Relaxed surfaces of Ni3Co4Sn7 (P6/mmm)

Miller indices refer to the conventional cell with roughly a = 5.2 Å, c = 30.0 Å. A slab's termination, or an adsorbate's site, needn't be the most stable one. Unless it was free, the lattice is the bulk crystal's, which may come from another functional.

A (0001) slab (12 Co, 9 Ni and 21 Sn atoms), relaxed in r2SCAN with the first 22 atoms held:
42
Lattice="5.2404 0 0 -2.6202 4.5383 0 0 0 41.7789" pbc="T T F"
Sn 0 0 5.589
Ni 2.62 0 6.005
Ni -1.31 2.269 6.005
Ni 1.31 2.269 6.005
Sn 2.62 1.513 8.062
Sn 0 3.026 8.062
Sn 0 0 10.131
Co 2.62 0 10.134
Co -1.31 2.269 10.134
Co 1.31 2.269 10.134
Sn 2.62 1.513 12.233
Sn 0 3.026 12.233
Sn 0 0 14.334
Co 2.62 0 14.331
Co -1.31 2.269 14.331
Co 1.31 2.269 14.331
Sn 2.62 1.513 16.413
Sn 0 3.026 16.413
Sn 0 0 18.576
Ni 2.62 0 18.573
Ni -1.31 2.269 18.573
Ni 1.31 2.269 18.573
Sn 2.62 1.513 20.734
Sn 0 3.026 20.734
Sn 0 0 22.817
Co 2.62 0 22.819
Co -1.31 2.269 22.819
Co 1.31 2.269 22.819
Sn 2.62 1.513 24.901
Sn 0 3.026 24.901
Sn 0 0 27.042
Ni 2.62 0 27.066
Ni -1.31 2.269 27.066
Ni 1.31 2.269 27.066
Sn 2.62 1.513 29.225
Sn 0 3.026 29.225
Co 2.62 0 31.297
Co -1.31 2.269 31.297
Co 1.31 2.269 31.297
Sn 0 0 31.356
Sn 2.62 1.513 33.441
Sn 0 3.026 33.441

A (0001) slab with H added as an adsorbate (36 Co, 1 H, 27 Ni and 63 Sn atoms), relaxed in r2SCAN with the first 60 atoms held:
127
Lattice="0 9.0766 0 -7.8606 4.5383 0 0 0 41.7789" pbc="T T F"
Sn -2.62 1.513 5.84
Sn -5.24 3.026 5.84
Sn 0 3.026 5.84
Sn -5.24 6.051 5.84
Sn 0 6.051 5.84
Sn -2.62 7.564 5.84
Sn 0 0 7.924
Sn -2.62 4.538 7.924
Sn -5.24 9.077 7.924
Co -3.93 2.269 7.983
Co -1.31 2.269 7.983
Co -5.24 4.538 7.983
Co 0 4.538 7.983
Co -6.55 6.807 7.983
Co -3.93 6.807 7.983
Co -1.31 6.807 7.983
Co -2.62 9.077 7.983
Co -6.55 11.346 7.983
Sn -2.62 1.513 10.055
Sn -5.24 3.026 10.055
Sn 0 3.026 10.055
Sn -5.24 6.051 10.055
Sn 0 6.051 10.055
Sn -2.62 7.564 10.055
Sn 0 0 12.217
Ni -3.93 2.269 12.217
Ni -1.31 2.269 12.217
Ni -5.24 4.538 12.217
Sn -2.62 4.538 12.217
Ni 0 4.538 12.217
Ni -6.55 6.807 12.217
Ni -3.93 6.807 12.217
Ni -1.31 6.807 12.217
Sn -5.24 9.077 12.217
Ni -2.62 9.077 12.217
Ni -6.55 11.346 12.217
Sn -2.62 1.513 14.38
Sn -5.24 3.026 14.38
Sn 0 3.026 14.38
Sn -5.24 6.051 14.38
Sn 0 6.051 14.38
Sn -2.62 7.564 14.38
Sn 0 0 16.462
Co -3.93 2.269 16.462
Co -1.31 2.269 16.462
Co -5.24 4.538 16.462
Sn -2.62 4.538 16.462
Co 0 4.538 16.462
Co -6.55 6.807 16.462
Co -3.93 6.807 16.462
Co -1.31 6.807 16.462
Sn -5.24 9.077 16.462
Co -2.62 9.077 16.462
Co -6.55 11.346 16.462
Sn -2.62 1.513 18.545
Sn -5.24 3.026 18.545
Sn 0 3.026 18.545
Sn -5.24 6.051 18.545
Sn 0 6.051 18.545
Sn -2.62 7.564 18.545
Sn 0 0 20.701
Ni -3.93 2.269 20.71
Ni -1.31 2.269 20.71
Ni -5.24 4.538 20.71
Sn -2.62 4.538 20.701
Ni 0 4.538 20.71
Ni -6.551 6.808 20.71
Ni -3.93 6.808 20.71
Ni -1.31 6.808 20.71
Sn -5.24 9.077 20.701
Ni -2.62 9.077 20.71
Ni -6.55 11.346 20.71
Sn -2.62 1.513 22.872
Sn -5.24 3.026 22.875
Sn 0 3.026 22.875
Sn -5.24 6.051 22.87
Sn 0 6.051 22.872
Sn -2.62 7.564 22.875
Sn 0 0 24.943
Co -5.24 4.54 24.949
Sn -2.621 4.539 24.943
Co -6.549 6.807 24.949
Co -3.932 6.807 24.949
Sn -5.24 9.076 24.943
Co -3.928 2.268 24.953
Co -1.312 2.268 24.953
Co 0 4.541 24.953
Co -1.308 6.806 24.953
Co -2.62 9.079 24.953
Co -6.553 11.344 24.953
Sn -5.24 3.026 27.049
Sn 0.001 3.025 27.049
Sn -2.621 7.563 27.049
Sn -2.62 1.513 27.061
Sn -5.24 6.051 27.053
Sn 0 6.051 27.061
Co -5.24 4.534 29.148
Co -6.555 6.81 29.148
Co -3.926 6.81 29.148
Co -3.933 2.276 29.162
Co -1.303 2.268 29.162
Sn -2.617 4.536 29.163
Co -1.318 6.806 29.162
Co -7.856 9.071 29.162
Sn -5.24 9.081 29.163
Co -2.625 9.071 29.162
Sn -0.004 9.075 29.163
Co -6.548 11.353 29.162
Sn -2.62 1.513 31.229
Sn -5.24 3.04 31.239
Sn -5.24 6.051 31.207
Sn 0 6.051 31.229
Sn -7.848 7.557 31.239
Sn -2.633 7.557 31.239
Ni -3.922 2.29 33.294
Ni -1.297 2.252 33.294
Ni -5.24 4.554 33.343
Ni -6.537 6.8 33.343
Ni -3.944 6.8 33.343
Ni -1.324 6.79 33.294
Ni -7.839 9.074 33.294
Ni -2.642 9.074 33.294
Ni -6.559 11.366 33.294
Sn -2.583 4.517 33.728
Sn -5.24 9.12 33.728
Sn -0.037 9.055 33.728
H -5.24 6.051 34.132

A (0001) slab with S added as an adsorbate (36 Co, 27 Ni, 1 S and 63 Sn atoms), relaxed in r2SCAN with the first 60 atoms held:
127
Lattice="0 9.0766 0 -7.8606 4.5383 0 0 0 41.7789" pbc="T T F"
Sn -2.62 1.513 5.84
Sn -5.24 3.026 5.84
Sn 0 3.026 5.84
Sn -5.24 6.051 5.84
Sn 0 6.051 5.84
Sn -2.62 7.564 5.84
Sn 0 0 7.924
Sn -2.62 4.538 7.924
Sn -5.24 9.077 7.924
Co -3.93 2.269 7.983
Co -1.31 2.269 7.983
Co -5.24 4.538 7.983
Co 0 4.538 7.983
Co -6.55 6.807 7.983
Co -3.93 6.807 7.983
Co -1.31 6.807 7.983
Co -2.62 9.077 7.983
Co -6.55 11.346 7.983
Sn -2.62 1.513 10.055
Sn -5.24 3.026 10.055
Sn 0 3.026 10.055
Sn -5.24 6.051 10.055
Sn 0 6.051 10.055
Sn -2.62 7.564 10.055
Sn 0 0 12.217
Ni -3.93 2.269 12.217
Ni -1.31 2.269 12.217
Ni -5.24 4.538 12.217
Sn -2.62 4.538 12.217
Ni 0 4.538 12.217
Ni -6.55 6.807 12.217
Ni -3.93 6.807 12.217
Ni -1.31 6.807 12.217
Sn -5.24 9.077 12.217
Ni -2.62 9.077 12.217
Ni -6.55 11.346 12.217
Sn -2.62 1.513 14.38
Sn -5.24 3.026 14.38
Sn 0 3.026 14.38
Sn -5.24 6.051 14.38
Sn 0 6.051 14.38
Sn -2.62 7.564 14.38
Sn 0 0 16.462
Co -3.93 2.269 16.462
Co -1.31 2.269 16.462
Co -5.24 4.538 16.462
Sn -2.62 4.538 16.462
Co 0 4.538 16.462
Co -6.55 6.807 16.462
Co -3.93 6.807 16.462
Co -1.31 6.807 16.462
Sn -5.24 9.077 16.462
Co -2.62 9.077 16.462
Co -6.55 11.346 16.462
Sn -2.62 1.513 18.545
Sn -5.24 3.026 18.545
Sn 0 3.026 18.545
Sn -5.24 6.051 18.545
Sn 0 6.051 18.545
Sn -2.62 7.564 18.545
Sn 0 0 20.703
Ni -3.929 2.268 20.711
Ni -1.31 2.268 20.711
Ni -5.24 4.54 20.711
Sn -2.621 4.538 20.703
Ni -0.001 4.539 20.711
Ni -6.549 6.808 20.711
Ni -3.931 6.808 20.711
Ni -1.31 6.806 20.711
Sn -5.24 9.077 20.703
Ni -2.619 9.077 20.711
Ni -6.552 11.345 20.711
Sn -2.619 1.512 22.88
Sn -5.24 3.026 22.872
Sn 0 3.026 22.871
Sn -5.24 6.052 22.88
Sn -0.001 6.051 22.88
Sn -2.62 7.564 22.871
Sn 0.001 0 24.948
Sn -2.621 4.538 24.948
Sn -5.24 9.077 24.948
Co -3.932 2.27 24.954
Co -1.304 2.271 24.957
Co -5.24 4.537 24.954
Co -0.002 4.532 24.957
Co -6.555 6.812 24.957
Co -3.926 6.812 24.957
Co -1.316 6.809 24.957
Co -2.619 9.07 24.957
Co -6.549 11.347 24.954
Sn -2.621 1.513 27.051
Sn -5.24 3.026 27.052
Sn 0 3.026 27.071
Sn -5.24 6.05 27.051
Sn 0.001 6.051 27.051
Sn -2.62 7.564 27.071
Sn -0.004 0.002 29.169
Co -3.934 2.272 29.155
Co -1.324 2.271 29.168
Co -5.24 4.534 29.155
Sn -2.616 4.541 29.169
Co -6.545 6.795 29.168
Co -3.935 6.795 29.168
Co -1.297 6.809 29.168
Co -7.852 9.087 29.168
Sn -5.24 9.072 29.169
Co -2.629 9.087 29.168
Co -6.546 11.348 29.155
Sn -5.24 3.026 31.24
Sn 0 3.026 31.225
Sn -2.62 7.564 31.225
Sn -2.639 1.523 31.252
Sn -5.24 6.03 31.252
Sn -7.842 10.6 31.252
Ni -1.32 2.311 33.297
Ni -6.582 6.778 33.297
Ni -3.899 6.778 33.297
Ni -1.301 6.849 33.297
Ni -7.82 9.064 33.297
Ni -2.661 9.064 33.297
Ni -3.918 2.262 33.382
Ni -5.24 4.553 33.382
Ni -6.563 11.339 33.382
Sn -0.079 0.046 33.704
Sn -2.541 4.584 33.704
Sn -5.24 8.986 33.704
S -5.24 3.026 34.944
